Relaxed surfaces of Ac5RuS4 (I4/m)

Miller indices refer to the conventional cell with roughly a = 9.7 Å, c = 6.2 Å. A slab's termination, or an adsorbate's site, needn't be the most stable one. Unless it was free, the lattice is the bulk crystal's, which may come from another functional.

A (001) slab with H added as an adsorbate (Ac15HRu3S12), relaxed in RPBE with the first 20 atoms held:
31
Lattice="9.8212 0 0 0 9.8212 0 0 0 21.9771" pbc="T T F"
S 6.824 0.949 6.566
S 0.949 2.997 6.566
S 8.873 6.824 6.566
S 2.997 8.873 6.566
Ac 0 0 6.723
Ac 3.986 2.124 6.724
Ac 7.697 3.986 6.724
Ac 2.124 5.836 6.724
Ac 5.836 7.697 6.724
Ru 4.911 4.911 6.913
Ru 0 0 9.739
Ac 7.058 0.933 9.739
S 3.985 1.881 9.739
Ac 0.933 2.763 9.739
S 7.941 3.985 9.739
Ac 4.911 4.911 9.739
S 1.881 5.836 9.739
Ac 8.888 7.058 9.739
S 5.836 7.941 9.739
Ac 2.763 8.888 9.739
Ac 2.153 5.829 12.74
Ac 5.822 7.664 12.738
Ac 4.005 2.113 12.764
Ac 7.705 3.967 12.761
Ru 4.923 4.895 12.83
Ac 0 9.806 12.755
S 6.833 0.936 12.902
S 0.96 2.981 12.914
S 8.877 6.813 12.906
S 2.99 8.888 12.928
H 5.342 4.116 14.326

A (001) slab with NH added as an adsorbate (Ac15HNRu3S12), relaxed in RPBE with the first 20 atoms held:
32
Lattice="9.8212 0 0 0 9.8212 0 0 0 21.9771" pbc="T T F"
S 6.824 0.949 6.566
S 0.949 2.997 6.566
S 8.873 6.824 6.566
S 2.997 8.873 6.566
Ac 0 0 6.723
Ac 3.986 2.124 6.724
Ac 7.697 3.986 6.724
Ac 2.124 5.836 6.724
Ac 5.836 7.697 6.724
Ru 4.911 4.911 6.913
Ru 0 0 9.739
Ac 7.058 0.933 9.739
S 3.985 1.881 9.739
Ac 0.933 2.763 9.739
S 7.941 3.985 9.739
Ac 4.911 4.911 9.739
S 1.881 5.836 9.739
Ac 8.888 7.058 9.739
S 5.836 7.941 9.739
Ac 2.763 8.888 9.739
Ru 5.052 4.985 12.632
Ac 7.652 4.047 12.743
Ac 5.842 7.684 12.728
S 0.782 2.939 12.79
Ac 9.778 9.809 12.763
S 6.805 1.006 12.892
Ac 3.898 2.135 12.9
Ac 2.105 5.716 12.926
S 2.95 8.795 12.942
S 8.878 6.858 12.972
N 3.662 4.24 14.172
H 3.938 4.37 15.154
